Relaxed surfaces of Li2HfCl6 (P-31m)

Miller indices refer to the conventional cell with roughly a = 6.2 Å, c = 5.6 Å. A slab's termination, or an adsorbate's site, needn't be the most stable one. Unless it was free, the lattice is the bulk crystal's, which may come from another functional.

A (10-10) slab (18 Cl, 3 Hf and 6 Li atoms), relaxed in r2SCAN+rVV10:
27
Lattice="5.6463 0 0 0 6.1648 0 0 0 29.237" pbc="T T F"
Cl 4.309 2.016 7.41
Cl 1.337 4.149 7.41
Li 2.823 0 7.71
Hf 0 3.082 9.145
Cl 1.407 1.073 9.249
Cl 4.239 5.092 9.249
Cl 4.262 2.085 10.937
Cl 1.384 4.079 10.937
Li 2.823 0 11.081
Li 2.823 3.082 12.785
Cl 1.385 1.012 12.864
Cl 4.261 5.152 12.864
Hf 0 0 14.618
Cl 4.246 2.008 14.618
Cl 1.4 4.157 14.618
Cl 1.385 1.012 16.373
Cl 4.261 5.152 16.373
Li 2.823 3.082 16.452
Li 2.823 0 18.156
Cl 4.262 2.085 18.3
Cl 1.384 4.079 18.3
Cl 1.407 1.073 19.988
Cl 4.239 5.092 19.988
Hf 0 3.082 20.092
Li 2.823 0 21.527
Cl 4.309 2.016 21.827
Cl 1.337 4.149 21.827

A (10-10) slab (24 Cl, 4 Hf and 8 Li atoms), relaxed in r2SCAN+rVV10 with the first 12 atoms held:
36
Lattice="5.6463 0 0 0 6.1648 0 0 0 34.5759" pbc="T T F"
Hf 0 0 14.618
Cl 4.253 2.013 14.618
Cl 1.394 4.152 14.618
Cl 1.394 1.006 16.362
Li 2.823 3.082 16.398
Cl 4.253 5.158 16.362
Li 2.823 0 18.178
Cl 4.253 2.076 18.214
Cl 1.394 4.089 18.214
Cl 1.394 1.07 19.957
Hf 0 3.082 19.957
Cl 4.253 5.095 19.957
Cl 4.309 2.016 7.41
Cl 1.337 4.149 7.41
Li 2.823 0 7.71
Hf 0 3.082 9.145
Cl 1.407 1.073 9.249
Cl 4.239 5.092 9.249
Cl 4.262 2.085 10.937
Cl 1.384 4.079 10.937
Li 2.823 0 11.081
Li 2.823 3.082 12.785
Cl 1.385 1.012 12.864
Cl 4.261 5.152 12.864
Cl 4.261 2.07 21.712
Cl 1.385 4.095 21.712
Li 2.823 0 21.79
Li 2.823 3.082 23.495
Cl 1.384 0.997 23.638
Cl 4.262 5.168 23.638
Cl 4.239 2.01 25.327
Cl 1.407 4.155 25.327
Hf 0 0 25.431
Li 2.823 3.082 26.865
Cl 1.337 1.067 27.166
Cl 4.309 5.098 27.166
